Relaxed structures from a DFT study of an O dangling bond (backed by one Si) near the interface of SiO2 on Si0.75Ge0.25(001) strained to Si

They can include metastable forms and reference structures, such as a clean host or a free molecule. Learned potentials proposed many of the starting structures, and made any amorphous part.

A reaction's end (Ge20H8O69Si113), relaxed in r2SCAN:
210
Lattice="10.8886 0 0 0 10.8886 0 0.5327 0.1803 30.2467" pbc="T T T"
O 2.818 8.21 0.148
O 8.321 2.722 0.262
Si 4.398 4.116 0.622
Si 1.66 7.114 0.587
Si 3.941 9.331 0.62
Si 1.283 1.304 0.709
Si 9.146 9.122 0.734
Si 7.245 1.577 0.774
Si 7.455 7.393 0.754
Si 9.42 3.799 0.865
Si 2.812 5.422 1.836
Si 5.582 8.215 1.938
Si 2.83 0.056 1.961
Si 8.304 5.543 1.985
Si 0.096 8.214 1.958
Si 5.674 2.781 2.054
Si 8.293 10.858 2.095
Si 0.042 2.62 2.182
Si 4.213 1.413 3.325
Si 1.502 4.082 3.315
Si 4.203 6.782 3.251
Si 1.471 9.566 3.333
Si 6.986 4.162 3.405
Si 9.701 6.821 3.376
Si 6.853 9.559 3.406
Si 9.613 1.285 3.521
Si 2.87 8.181 4.644
Si 2.874 2.77 4.708
Ge 5.525 5.458 4.748
Si 8.298 8.198 4.711
Ge 5.509 0.031 4.786
Si 8.308 2.765 4.778
Ge 0.141 5.422 4.756
Ge 0.126 10.827 4.838
Ge 1.52 1.403 6.148
Ge 1.538 6.844 6.125
Ge 6.945 6.848 6.143
Si 4.155 9.507 6.135
Ge 6.93 1.417 6.175
Si 4.187 4.086 6.158
Si 9.662 4.068 6.175
Si 9.612 9.486 6.19
Si 5.548 2.764 7.548
Si 8.304 5.436 7.519
Si 2.867 5.455 7.539
Si 5.544 8.202 7.525
Si 11.005 8.16 7.529
Si 2.846 10.88 7.528
Si 8.293 10.894 7.544
Si 11.015 2.733 7.554
Si 4.187 1.386 8.87
Si 9.639 1.376 8.915
Si 1.513 4.076 8.892
Si 6.95 4.089 8.898
Si 4.206 6.837 8.907
Si 9.653 6.796 8.879
Si 1.479 9.52 8.885
Si 6.917 9.541 8.892
Si 8.296 8.167 10.217
Si 2.883 2.744 10.267
Si 8.3 2.751 10.291
Ge 5.574 5.444 10.288
Ge 11.003 5.408 10.271
Si 2.851 8.206 10.273
Ge 5.526 10.915 10.269
Ge 10.996 10.865 10.294
Si 9.598 9.476 11.644
Ge 1.536 1.375 11.677
Ge 6.894 1.418 11.703
Si 4.22 4.072 11.692
Si 9.657 4.067 11.704
Ge 1.514 6.797 11.673
Ge 6.979 6.835 11.695
Si 4.167 9.571 11.681
Si 11.041 2.72 13.047
Si 10.938 8.107 13.009
Si 5.558 8.239 12.995
Si 8.228 10.826 12.988
Si 2.913 5.436 13.067
Si 8.336 5.434 13.095
Si 2.86 10.907 13.133
Si 5.538 2.785 13.16
Si 9.614 1.289 14.254
Si 1.421 9.435 14.317
Si 1.556 4.059 14.406
Si 4.27 6.889 14.371
Si 6.882 9.528 14.428
Si 6.979 4.135 14.502
Si 9.648 6.8 14.499
Si 4.186 1.421 14.559
Si 10.899 10.75 15.595
Si 8.378 2.652 15.701
Si 2.809 8.163 15.7
Ge 11.092 5.41 15.818
Ge 5.771 5.739 15.839
Si 8.27 8.215 15.805
Si 3.027 2.976 15.94
Ge 5.583 10.919 15.903
O 1.071 0.877 16.326
Si 10.079 3.616 16.984
Si 7.303 1.161 17.149
Si 4.21 4.603 17.079
Si 1.818 6.576 17.119
Si 3.962 9.617 17.094
Si 9.417 9.75 17.097
O 2.322 2.63 17.443
Si 0.816 2.01 17.457
Ge 6.937 7.174 17.499
O 3.029 5.606 17.647
O 8.373 10.905 17.651
H 3.033 10.541 17.803
O 5.019 3.978 18.347
H 9.647 3.985 18.344
O 1.107 7.218 18.436
O 9.995 8.968 18.423
O 6.805 2.01 18.451
Si 5.338 8.557 18.607
O 0.342 1.24 18.799
Si 6.32 3.407 19.107
O 7.548 4.475 19.15
O 9.593 6.412 19.177
Si 10.632 7.668 19.166
Si 8.012 6.028 19.38
O 5.953 9.831 19.466
O 4.73 7.523 19.737
Si 10.914 1.22 20.377
O 5.848 3.113 20.607
O 9.316 1.136 20.704
O 11.036 8.118 20.666
O 4.665 0.782 21.005
O 0.631 2.574 20.995
O 7.762 6.333 20.97
Si 5.633 10.384 20.962
O 0.696 10.754 20.98
O 3.261 2.944 21.214
Si 4.532 7.65 21.347
Si 4.727 2.335 21.463
Si 10.936 9.414 21.626
O 7.031 10.844 21.611
O 1.563 4.899 21.722
O 3.013 7.216 21.692
Si 8.589 0.224 21.846
Si 1.811 3.286 21.838
O 4.883 9.184 21.763
O 9.357 9.689 21.893
O 5.518 6.675 22.163
Si 7.01 6.118 22.399
Si 2.341 6.035 22.576
O 6.983 4.559 22.857
O 5.229 2.516 22.991
O 0.8 9.137 23.019
O 8.762 0.978 23.26
O 1.839 2.711 23.349
O 3.526 5.253 23.338
H 9.812 3.819 23.36
O 7.68 6.975 23.603
H 10.167 4.344 23.75
O 1.368 6.672 23.692
Si 6.209 3.503 23.827
H 1.08 2.779 23.931
Si 0.668 8.037 24.193
O 10.016 7.707 24.457
Si 8.117 1.224 24.716
O 7.236 2.577 24.665
O 5.353 4.346 24.906
Si 3.953 5.147 24.882
Si 8.572 7.22 24.931
O 7.225 10.82 25.148
O 4.144 6.632 25.489
O 1.326 8.599 25.539
O 2.77 4.359 25.628
O 9.365 1.462 25.72
O 8.703 5.82 25.751
O 7.978 8.384 25.9
O 5.463 8.882 25.972
H 2.816 10.581 26.053
Si 6.917 9.584 26.16
O 0.773 2.739 26.31
Si 4.577 7.685 26.634
Si 2.146 9.426 26.66
Si 10.189 2.264 26.849
Si 2.051 3.603 26.835
O 9.377 3.624 27.211
Si 8.972 5.201 27.224
O 3.261 8.393 27.266
O 3.124 2.62 27.541
O 5.296 4.165 27.648
O 5.422 6.848 27.748
O 6.971 10.216 27.657
O 1.117 9.961 27.793
O 1.603 4.736 27.886
O 10.189 6.05 27.907
O 5.379 1.458 27.96
O 10.408 1.22 28.075
O 7.613 5.36 28.076
Si 4.569 2.83 28.232
Si 6.026 5.457 28.327
Si 6.167 0.253 28.717
Si 0.566 5.554 28.801
Si 11.045 10.79 28.794
O 9.917 9.788 29.404
O 1.38 6.767 29.496
O 5.116 10.204 29.522
H 7.705 7.328 29.568
O 7.219 0.963 29.709
O 4.415 3.127 29.822
O 10.873 4.525 29.889
O 5.755 5.38 29.931
H 2.33 2.442 29.972
O 0.972 0.364 30.105

A reaction's end (Ge20H8O69Si113), relaxed in r2SCAN:
210
Lattice="10.8886 0 0 0 10.8886 0 0.5327 0.1803 30.2467" pbc="T T T"
O 8.332 2.712 0.246
O 2.82 8.2 0.151
Si 4.405 4.118 0.637
Si 1.662 7.105 0.594
Si 3.941 9.322 0.626
Si 1.286 1.283 0.707
Si 9.148 9.107 0.744
Si 7.254 1.569 0.759
Si 9.447 3.782 0.834
Si 7.458 7.381 0.757
Si 2.816 5.419 1.845
Si 5.586 8.207 1.939
Si 2.832 0.043 1.967
Si 8.326 5.527 1.965
Si 0.101 8.206 1.964
Si 5.687 2.773 2.051
Si 8.295 10.853 2.092
Si 0.052 2.611 2.176
Si 4.22 1.407 3.322
Si 1.506 4.074 3.317
Si 4.209 6.779 3.256
Si 1.476 9.557 3.34
Si 7.005 4.154 3.395
Si 9.706 6.809 3.373
Si 6.857 9.554 3.405
Si 9.618 1.28 3.516
Si 2.881 2.763 4.708
Ge 5.539 5.45 4.741
Si 2.876 8.175 4.651
Si 8.302 8.19 4.707
Si 8.316 2.759 4.777
Ge 0.145 5.414 4.758
Ge 0.129 10.824 4.838
Ge 5.513 10.914 4.786
Ge 1.525 1.398 6.148
Ge 1.542 6.837 6.127
Ge 6.95 6.843 6.142
Si 4.16 9.503 6.137
Ge 6.936 1.413 6.173
Si 4.196 4.081 6.154
Si 9.668 4.062 6.177
Si 9.615 9.48 6.188
Si 5.553 2.76 7.548
Si 2.875 5.449 7.538
Si 8.309 5.433 7.519
Si 5.549 8.197 7.525
Si 11.01 8.156 7.529
Si 2.85 10.876 7.529
Si 8.298 10.889 7.544
Si 0.132 2.728 7.555
Si 4.19 1.383 8.87
Si 9.644 1.372 8.915
Si 1.519 4.072 8.892
Si 6.955 4.086 8.899
Si 4.21 6.833 8.908
Si 9.657 6.793 8.88
Si 1.483 9.517 8.886
Si 6.921 9.538 8.893
Si 8.3 8.165 10.218
Si 2.888 2.741 10.269
Si 8.305 2.748 10.291
Ge 5.578 5.441 10.29
Ge 11.009 5.405 10.271
Si 2.855 8.203 10.274
Ge 5.53 10.912 10.269
Ge 11 10.862 10.295
Si 9.601 9.475 11.645
Ge 1.539 1.374 11.68
Ge 6.896 1.418 11.703
Si 4.224 4.071 11.693
Si 9.661 4.065 11.705
Ge 1.518 6.794 11.673
Ge 6.982 6.834 11.697
Si 4.17 9.569 11.683
Si 11.045 2.72 13.05
Si 10.941 8.105 13.008
Si 5.561 8.238 12.998
Si 8.229 10.825 12.986
Si 2.916 5.434 13.069
Si 8.34 5.433 13.097
Si 2.864 10.907 13.135
Si 5.541 2.785 13.162
Si 9.612 1.29 14.251
Si 1.424 9.432 14.316
Si 1.561 4.059 14.411
Si 4.273 6.888 14.374
Si 6.885 9.53 14.43
Si 6.981 4.137 14.505
Si 9.652 6.802 14.501
Si 4.189 1.422 14.562
Si 10.902 10.753 15.588
Si 8.38 2.653 15.702
Si 2.81 8.161 15.702
Ge 11.096 5.414 15.82
Ge 5.774 5.742 15.846
Si 8.277 8.221 15.806
Si 3.031 2.976 15.949
Ge 5.585 10.921 15.905
O 1.077 0.892 16.299
Si 10.082 3.619 16.984
Si 4.213 4.604 17.088
Si 1.82 6.578 17.126
Si 3.961 9.617 17.094
Si 9.424 9.759 17.098
Si 7.305 1.165 17.152
Si 0.815 2.007 17.446
O 2.322 2.625 17.449
Ge 6.943 7.184 17.503
O 3.033 5.609 17.654
O 8.374 10.908 17.653
H 3.031 10.543 17.8
H 9.652 3.987 18.345
O 5.023 3.984 18.358
O 1.111 7.221 18.443
O 9.999 8.973 18.422
O 6.809 2.016 18.454
Si 5.346 8.573 18.61
O 11.207 1.209 18.765
Si 6.329 3.414 19.113
O 7.556 4.482 19.149
O 9.597 6.425 19.196
Si 10.638 7.68 19.174
Si 8.015 6.036 19.384
O 5.947 9.865 19.454
O 4.758 7.546 19.759
Si 10.927 1.248 20.353
O 5.864 3.122 20.617
O 9.337 1.196 20.719
O 11.047 8.147 20.668
O 0.681 2.62 20.884
Si 5.644 10.427 20.949
O 4.65 0.807 21.003
O 7.747 6.339 20.971
O 0.705 10.79 20.978
O 3.27 2.998 21.213
Si 4.565 7.689 21.366
Si 4.72 2.361 21.459
O 1.601 4.984 21.625
Si 10.934 9.452 21.618
O 7.04 10.917 21.573
O 3.04 7.29 21.722
Si 8.598 0.271 21.84
Si 1.795 3.363 21.778
O 4.935 9.219 21.775
O 9.352 9.728 21.862
O 5.52 6.693 22.194
Si 7.014 6.125 22.408
Si 2.338 6.09 22.548
O 6.969 4.566 22.866
H 10.124 4.945 22.902
O 5.198 2.538 22.999
O 0.781 9.176 23.021
H 9.616 4.437 23.087
O 8.746 0.984 23.276
O 1.552 2.824 23.279
O 3.481 5.266 23.344
O 7.697 6.979 23.604
O 1.341 6.702 23.656
Si 6.194 3.512 23.832
H 1.989 3.243 24.028
Si 0.662 8.067 24.187
O 10.017 7.743 24.488
Si 8.09 1.22 24.726
O 7.207 2.576 24.674
O 5.334 4.37 24.904
Si 3.917 5.133 24.884
Si 8.577 7.226 24.939
O 7.185 10.812 25.137
O 2.74 4.22 25.536
O 1.358 8.613 25.52
O 4.04 6.587 25.564
O 9.315 1.447 25.755
O 8.708 5.824 25.755
O 7.957 8.38 25.903
O 5.437 8.841 25.945
Si 6.882 9.57 26.145
H 2.818 10.607 26.072
O 0.753 2.703 26.386
Si 4.542 7.677 26.654
Si 2.14 9.448 26.662
Si 2.029 3.583 26.841
Si 10.152 2.248 26.874
O 9.352 3.622 27.22
Si 8.963 5.201 27.228
O 3.25 8.421 27.291
O 3.112 2.636 27.571
O 6.924 10.203 27.643
O 5.281 4.174 27.654
O 1.624 4.803 27.809
O 5.403 6.854 27.763
O 1.088 9.974 27.777
O 10.177 6.045 27.925
O 5.367 1.465 27.968
O 10.348 1.206 28.107
O 7.599 5.371 28.071
Si 4.563 2.838 28.249
Si 6.016 5.464 28.334
Si 6.153 0.251 28.715
Si 0.577 5.55 28.783
Si 11.021 10.783 28.8
O 9.913 9.761 29.411
O 1.379 6.754 29.506
O 5.105 10.21 29.532
H 7.708 7.331 29.569
O 7.223 0.952 29.696
O 4.416 3.131 29.838
O 10.919 4.472 29.848
O 5.757 5.383 29.94
H 2.342 2.413 29.969
O 0.962 0.351 30.105

A reaction's end (Ge20H8O69Si113), relaxed in HSE06:
210
Lattice="10.8886 0 0 0 10.8886 0 0.5327 0.1803 30.2467" pbc="T T T"
O 2.826 8.202 0.182
O 8.317 2.722 0.296
Si 4.411 4.123 0.632
Si 1.669 7.106 0.616
Si 3.948 9.323 0.649
Si 1.292 1.287 0.717
Si 7.247 1.572 0.797
Si 7.468 7.388 0.793
Si 9.16 9.117 0.766
Si 9.421 3.794 0.891
Si 2.827 5.42 1.856
Si 2.825 0.04 1.983
Si 8.309 5.535 2.016
Si 0.104 8.205 1.984
Si 5.589 8.209 1.961
Si 5.673 2.777 2.067
Si 8.297 10.854 2.115
Si 0.05 2.606 2.187
Si 4.211 1.408 3.334
Si 1.51 4.071 3.32
Si 4.21 6.78 3.27
Si 6.986 4.154 3.42
Si 9.705 6.815 3.396
Si 1.475 9.555 3.356
Si 6.859 9.553 3.421
Si 9.618 1.282 3.534
Si 2.877 2.764 4.717
Si 2.876 8.175 4.66
Si 8.302 8.193 4.722
Si 8.312 2.76 4.787
Ge 0.149 5.41 4.764
Ge 5.527 5.452 4.761
Ge 5.51 10.916 4.793
Ge 0.128 10.822 4.851
Ge 1.542 6.835 6.134
Si 4.158 9.502 6.144
Ge 1.523 1.399 6.157
Ge 6.933 1.412 6.181
Si 4.187 4.08 6.166
Si 9.666 4.061 6.181
Ge 6.948 6.843 6.153
Si 9.612 9.48 6.2
Si 2.87 5.448 7.546
Si 8.308 5.43 7.522
Si 5.545 8.198 7.53
Si 11.006 8.153 7.531
Si 2.848 10.874 7.532
Si 8.294 10.888 7.549
Si 11.015 2.728 7.559
Si 5.549 2.76 7.551
Si 4.188 1.382 8.868
Si 9.638 1.372 8.915
Si 1.514 4.07 8.893
Si 6.953 4.083 8.896
Si 4.205 6.833 8.908
Si 9.654 6.792 8.878
Si 1.48 9.513 8.882
Si 6.918 9.536 8.893
Si 8.298 8.162 10.212
Si 2.884 2.739 10.262
Si 8.299 2.746 10.287
Ge 5.575 5.439 10.283
Ge 11.004 5.406 10.268
Si 2.849 8.201 10.269
Ge 5.527 10.912 10.267
Ge 10.996 10.858 10.287
Si 9.597 9.471 11.637
Ge 1.536 1.369 11.668
Ge 6.894 1.416 11.702
Si 4.22 4.067 11.683
Si 9.654 4.063 11.694
Ge 1.514 6.794 11.671
Ge 6.978 6.832 11.688
Si 4.163 9.568 11.673
Si 11.038 2.717 13.029
Si 10.935 8.107 13.003
Si 5.552 8.236 12.981
Si 8.229 10.818 12.979
Si 2.915 5.43 13.056
Si 8.334 5.429 13.083
Si 2.859 10.902 13.124
Si 5.532 2.783 13.153
Si 9.616 1.287 14.235
Si 1.422 9.434 14.308
Si 1.553 4.052 14.384
Si 4.268 6.887 14.356
Si 6.874 9.522 14.411
Si 4.18 1.416 14.547
Si 6.975 4.134 14.486
Si 9.639 6.799 14.483
Si 10.893 10.748 15.576
Si 8.374 2.647 15.671
Si 2.81 8.158 15.687
Ge 11.09 5.406 15.785
Ge 5.769 5.742 15.825
Si 8.25 8.204 15.786
Si 3.014 2.97 15.922
Ge 5.577 10.912 15.886
O 1.053 0.857 16.339
Si 10.071 3.615 16.949
Si 7.301 1.161 17.122
Si 4.202 4.596 17.054
Si 1.814 6.566 17.092
Si 3.961 9.61 17.086
Si 9.4 9.743 17.059
Si 0.803 2.013 17.442
O 2.308 2.627 17.418
Ge 6.926 7.173 17.497
O 3.024 5.599 17.62
O 8.369 10.903 17.616
H 3.029 10.537 17.781
O 5.02 3.973 18.314
H 9.629 3.997 18.3
O 6.807 2.017 18.418
O 1.092 7.205 18.401
O 9.986 8.952 18.372
Si 5.333 8.566 18.614
O 11.213 1.278 18.8
Si 6.316 3.407 19.08
O 7.542 4.474 19.133
Si 10.623 7.666 19.129
O 9.584 6.413 19.167
Si 8.008 6.022 19.374
O 5.942 9.847 19.46
O 4.741 7.544 19.76
Si 10.911 1.249 20.376
O 5.835 3.114 20.576
O 11.036 8.143 20.615
O 9.322 1.177 20.729
O 4.652 0.792 20.997
O 0.647 2.588 20.999
O 7.762 6.315 20.964
Si 5.637 10.409 20.953
O 0.688 10.778 20.974
O 3.251 2.952 21.209
Si 4.717 2.347 21.442
Si 4.561 7.679 21.369
Si 10.92 9.424 21.583
O 7.032 10.889 21.585
O 1.611 4.963 21.653
O 3.045 7.263 21.73
Si 8.589 0.24 21.842
Si 1.806 3.354 21.815
O 4.913 9.212 21.775
O 9.343 9.699 21.838
O 5.549 6.707 22.183
Si 7.031 6.121 22.403
Si 2.35 6.07 22.575
O 6.974 4.566 22.863
O 5.221 2.527 22.967
O 0.775 9.132 22.975
O 8.763 0.933 23.283
O 1.697 2.978 23.379
O 3.507 5.27 23.355
O 7.738 6.962 23.595
H 1.31 2.146 23.653
O 1.349 6.691 23.67
Si 6.198 3.502 23.816
H 1.093 0.363 24.167
Si 0.672 8.06 24.176
H 0.573 0.74 24.546
O 10.032 7.757 24.51
O 7.223 2.565 24.638
Si 8.113 1.224 24.727
O 5.33 4.325 24.898
Si 3.945 5.148 24.893
Si 8.592 7.228 24.942
O 7.224 10.829 25.188
O 4.173 6.63 25.49
O 1.384 8.662 25.474
O 9.361 1.497 25.72
O 2.772 4.386 25.671
O 8.735 5.832 25.763
O 7.957 8.38 25.898
O 5.453 8.889 26.008
H 2.864 10.6 26.135
Si 6.91 9.584 26.185
O 0.779 2.729 26.39
Si 4.574 7.677 26.648
Si 2.156 9.431 26.667
Si 10.181 2.27 26.875
Si 2.056 3.61 26.864
O 9.37 3.63 27.234
Si 8.988 5.211 27.236
O 3.242 8.366 27.267
O 3.148 2.633 27.549
O 5.341 4.152 27.664
O 6.966 10.207 27.685
O 5.409 6.837 27.765
O 1.086 9.941 27.772
O 1.619 4.732 27.931
O 10.209 6.046 27.925
O 5.383 1.453 27.995
O 10.366 1.189 28.074
O 7.626 5.394 28.077
Si 4.586 2.835 28.247
Si 6.041 5.458 28.339
Si 6.17 0.247 28.747
Si 0.574 5.549 28.831
Si 11.037 10.777 28.791
O 9.934 9.774 29.437
O 1.384 6.756 29.535
H 7.726 7.319 29.607
O 5.124 10.203 29.559
O 7.221 0.956 29.736
O 4.417 3.147 29.831
O 10.864 4.531 29.916
O 5.775 5.379 29.942
H 2.38 2.432 30.014
O 0.995 0.373 30.072

A reaction's end (Ge20H8O69Si113), relaxed in HSE06:
210
Lattice="10.8886 0 0 0 10.8886 0 0.5327 0.1803 30.2467" pbc="T T T"
O 2.825 8.201 0.178
O 8.318 2.72 0.295
Si 4.409 4.12 0.632
Si 1.669 7.104 0.61
Si 3.946 9.323 0.646
Si 1.288 1.289 0.723
Si 7.246 1.572 0.796
Si 7.464 7.388 0.788
Si 9.153 9.121 0.761
Si 9.42 3.794 0.891
Si 2.827 5.422 1.855
Si 2.824 0.04 1.982
Si 8.307 5.536 2.012
Si 0.1 8.205 1.974
Si 5.587 8.209 1.959
Si 5.671 2.775 2.066
Si 8.294 10.855 2.115
Si 0.049 2.611 2.192
Si 4.21 1.407 3.334
Si 1.509 4.075 3.321
Si 4.208 6.781 3.269
Si 6.984 4.154 3.418
Si 9.704 6.817 3.391
Si 1.472 9.554 3.351
Si 6.857 9.554 3.421
Si 9.616 1.283 3.534
Si 2.876 2.766 4.716
Si 2.874 8.176 4.658
Si 8.301 8.194 4.72
Ge 5.508 0.028 4.794
Si 8.31 2.762 4.785
Ge 0.147 5.414 4.763
Ge 5.526 5.453 4.76
Ge 0.127 10.821 4.848
Ge 1.54 6.838 6.133
Si 4.155 9.503 6.143
Ge 1.521 1.4 6.155
Ge 6.931 1.414 6.18
Si 4.186 4.081 6.166
Si 9.664 4.064 6.179
Ge 6.947 6.845 6.151
Si 9.61 9.481 6.198
Si 2.868 5.45 7.545
Si 8.307 5.432 7.521
Si 5.544 8.199 7.529
Si 11.005 8.156 7.531
Si 2.847 10.876 7.532
Si 8.293 10.89 7.548
Si 11.014 2.73 7.557
Si 5.548 2.762 7.55
Si 4.187 1.384 8.868
Si 9.637 1.375 8.913
Si 1.513 4.072 8.892
Si 6.952 4.085 8.895
Si 4.204 6.835 8.907
Si 9.652 6.794 8.877
Si 1.479 9.516 8.882
Si 6.917 9.538 8.892
Si 8.297 8.165 10.211
Si 2.883 2.741 10.261
Si 8.299 2.748 10.286
Ge 5.575 5.442 10.282
Ge 11.004 5.408 10.267
Si 2.849 8.204 10.268
Ge 5.527 10.914 10.266
Ge 10.995 10.861 10.287
Si 9.596 9.474 11.636
Ge 1.535 1.372 11.669
Ge 6.894 1.417 11.702
Si 4.219 4.069 11.681
Si 9.653 4.066 11.693
Ge 1.514 6.797 11.67
Ge 6.977 6.835 11.687
Si 4.162 9.57 11.672
Si 11.037 2.72 13.029
Si 10.935 8.112 13.002
Si 5.552 8.24 12.981
Si 8.23 10.821 12.981
Si 2.915 5.433 13.054
Si 8.334 5.431 13.082
Si 2.858 10.905 13.124
Si 5.532 2.784 13.151
Si 9.617 1.289 14.239
Si 1.421 9.439 14.31
Si 1.552 4.056 14.381
Si 4.267 6.89 14.354
Si 6.874 9.526 14.412
Si 4.18 1.418 14.546
Si 6.974 4.135 14.484
Si 9.64 6.803 14.48
Si 10.893 10.751 15.583
Si 8.372 2.649 15.673
Si 2.809 8.16 15.685
Ge 11.09 5.411 15.783
Ge 5.77 5.743 15.82
Si 8.252 8.207 15.786
Si 3.013 2.974 15.918
Ge 5.577 10.915 15.888
O 1.051 0.856 16.355
Si 10.07 3.621 16.946
Si 4.202 4.6 17.048
Si 7.3 1.163 17.127
Si 1.813 6.57 17.093
Si 3.963 9.608 17.085
Si 9.4 9.744 17.064
Si 0.803 2.022 17.449
O 2.308 2.636 17.415
Ge 6.931 7.168 17.491
O 3.024 5.602 17.617
O 8.369 10.905 17.618
H 3.033 10.532 17.788
O 5.022 3.975 18.305
H 9.627 4.007 18.296
O 6.807 2.018 18.424
O 1.093 7.207 18.403
O 9.986 8.954 18.376
Si 5.336 8.554 18.605
O 11.217 1.307 18.816
Si 6.314 3.411 19.08
O 7.542 4.475 19.136
Si 10.627 7.67 19.136
O 9.587 6.417 19.173
Si 8.01 6.022 19.375
O 5.948 9.832 19.454
O 4.744 7.527 19.746
Si 10.903 1.255 20.39
O 5.82 3.129 20.574
O 11.043 8.144 20.622
O 9.309 1.168 20.724
Si 5.631 10.397 20.942
O 4.667 0.795 20.971
O 0.619 2.596 21.031
O 7.762 6.317 20.964
O 0.684 10.778 20.963
O 3.247 2.943 21.237
Si 4.72 2.341 21.445
Si 4.551 7.663 21.353
Si 10.925 9.43 21.589
O 7.026 10.858 21.591
O 1.567 4.917 21.75
O 3.038 7.218 21.701
Si 8.582 0.227 21.838
O 4.882 9.204 21.752
O 9.345 9.692 21.84
Si 1.805 3.304 21.862
O 5.55 6.715 22.183
Si 7.032 6.127 22.405
Si 2.35 6.056 22.593
O 6.978 4.573 22.87
O 5.244 2.518 22.963
O 0.774 9.15 22.984
O 8.756 0.932 23.274
O 1.819 2.742 23.376
O 3.527 5.271 23.36
H 3.434 10.703 23.506
O 7.742 6.968 23.595
H 3.124 0.448 23.746
O 1.381 6.715 23.696
Si 6.209 3.497 23.817
H 1.062 2.798 23.956
Si 0.683 8.082 24.187
O 10.045 7.75 24.511
O 7.238 2.567 24.641
Si 8.116 1.217 24.721
O 5.338 4.31 24.905
Si 3.958 5.141 24.897
Si 8.6 7.231 24.941
O 7.224 10.826 25.184
O 4.181 6.616 25.507
O 1.379 8.69 25.489
O 9.369 1.482 25.709
O 2.767 4.375 25.651
O 8.739 5.831 25.759
O 7.966 8.382 25.899
O 5.46 8.88 26.007
Si 6.913 9.582 26.183
H 2.866 10.62 26.182
O 0.782 2.736 26.325
Si 4.58 7.674 26.656
Si 2.163 9.439 26.686
Si 10.193 2.261 26.851
Si 2.055 3.603 26.852
O 9.388 3.626 27.215
Si 8.989 5.203 27.23
O 3.248 8.362 27.269
O 3.139 2.627 27.546
O 5.323 4.155 27.663
O 6.965 10.211 27.682
O 5.418 6.838 27.774
O 1.094 9.925 27.805
O 1.6 4.717 27.915
O 10.202 6.042 27.928
O 5.377 1.454 27.996
O 10.403 1.199 28.06
O 7.624 5.37 28.068
Si 4.577 2.833 28.248
Si 6.041 5.452 28.339
Si 6.168 0.248 28.744
Si 0.571 5.543 28.827
Si 11.04 10.779 28.798
O 9.917 9.791 29.434
O 1.393 6.745 29.525
H 7.722 7.316 29.603
O 5.123 10.203 29.557
O 7.22 0.958 29.733
O 4.407 3.147 29.83
O 10.867 4.526 29.917
O 5.781 5.369 29.943
H 2.37 2.426 30.008
O 0.978 0.374 30.092
